Relaxed structures: Pcca BiGaO3(001) on Fd-3m Si(110)

3 cells of BiGaO3(001) on 4 of Si(110), with [100] along [001]; the film is strained by +0.3% and −0.4% in the plane and +0.3% along its normal. The learned potential PET-MAD placed the film on the substrate, for up to three pairs of terminations. DFT then relaxed up to 6 Å on each side of the interface, with the rest of the substrate held and the rest of the film rigid, and the same atoms of each slab alone.

The strained slab of Pcca BiGaO3(001) alone (24 Bi, 24 Ga and 72 O atoms), relaxed in r2SCAN+rVV10:
120
Lattice="0 5.431 0 -15.3612 0 0 0 0 33.6" pbc="T T F"
O -14.82 4.945 7.04
O -9.701 4.945 7.04
O -4.58 4.944 7.039
Bi -13.338 0.618 8.044
Bi -8.219 0.617 8.044
Bi -3.098 0.617 8.045
Ga -10.374 3.949 8.379
Ga -5.254 3.948 8.379
Ga -0.133 3.949 8.379
O -12.169 4.093 8.694
O -7.049 4.093 8.694
O -1.928 4.093 8.694
O -14.582 2.441 8.955
O -9.461 2.441 8.954
O -4.341 2.441 8.955
O -14.591 5.165 9.664
O -9.472 5.164 9.665
O -4.351 5.163 9.665
O -12.2 1.331 10.14
O -7.08 1.331 10.14
O -1.959 1.331 10.14
Bi -13.16 3.231 10.46
Bi -8.04 3.231 10.46
Bi -2.92 3.231 10.46
Ga -10.64 0.632 10.806
Ga -5.519 0.632 10.806
Ga -0.399 0.632 10.806
O -11.207 4.575 11.809
O -6.087 4.575 11.809
O -0.967 4.575 11.809
O -14.911 1.886 11.87
O -9.79 1.886 11.871
O -4.67 1.886 11.871
Ga -10.523 3.251 12.926
Ga -5.403 3.251 12.926
Ga -0.282 3.251 12.926
Bi -13.083 0.537 13.195
Bi -7.963 0.537 13.195
Bi -2.843 0.537 13.195
O -11.902 2.409 13.82
O -6.782 2.409 13.82
O -1.661 2.409 13.82
O -14.265 4.096 13.817
O -9.144 4.096 13.817
O -4.024 4.096 13.817
O -14.261 1.38 14.827
O -9.141 1.38 14.827
O -4.02 1.38 14.827
O -11.901 5.125 14.823
O -6.781 5.125 14.823
O -1.66 5.125 14.823
Bi -13.081 3.251 15.447
Bi -7.96 3.251 15.447
Bi -2.84 3.251 15.447
Ga -10.525 0.541 15.717
Ga -5.405 0.541 15.717
Ga -0.284 0.541 15.717
O -11.23 1.903 16.792
O -6.109 1.903 16.792
O -0.989 1.903 16.792
O -14.945 4.62 16.806
O -9.825 4.62 16.806
O -4.705 4.62 16.806
Ga -10.528 3.256 17.88
Ga -5.407 3.256 17.88
Ga -0.287 3.256 17.88
Bi -13.091 0.535 18.154
Bi -7.97 0.535 18.154
Bi -2.85 0.535 18.154
O -14.271 2.409 18.772
O -9.151 2.409 18.772
O -4.03 2.409 18.772
O -11.909 4.094 18.773
O -6.788 4.094 18.773
O -1.668 4.094 18.773
O -11.91 1.378 19.785
O -6.79 1.378 19.785
O -1.67 1.378 19.785
O -14.271 5.122 19.779
O -9.151 5.122 19.779
O -4.031 5.122 19.779
Bi -13.09 3.252 20.401
Bi -7.969 3.252 20.401
Bi -2.849 3.252 20.401
Ga -10.528 0.535 20.673
Ga -5.408 0.535 20.673
Ga -0.288 0.535 20.673
O -11.264 4.596 21.721
O -6.143 4.596 21.721
O -1.023 4.596 21.721
O -14.964 1.86 21.789
O -9.843 1.86 21.789
O -4.723 1.86 21.789
Ga -10.411 3.35 22.798
Ga -5.29 3.35 22.798
Ga -0.17 3.35 22.798
Bi -13.005 0.523 23.143
Bi -7.885 0.523 23.143
Bi -2.764 0.523 23.143
O -13.965 4.045 23.452
O -8.845 4.045 23.452
O -3.724 4.045 23.452
O -11.573 2.454 23.949
O -6.452 2.454 23.949
O -1.332 2.454 23.949
O -11.585 5.159 24.645
O -6.465 5.159 24.645
O -1.345 5.159 24.645
O -13.999 1.372 24.914
O -8.879 1.372 24.914
O -3.759 1.372 24.914
Ga -10.671 1.23 25.235
Ga -5.551 1.23 25.235
Ga -0.43 1.23 25.235
Bi -12.826 3.336 25.562
Bi -7.705 3.336 25.562
Bi -2.585 3.336 25.562
O -11.361 2.217 26.576
O -6.241 2.217 26.576
O -1.121 2.217 26.576
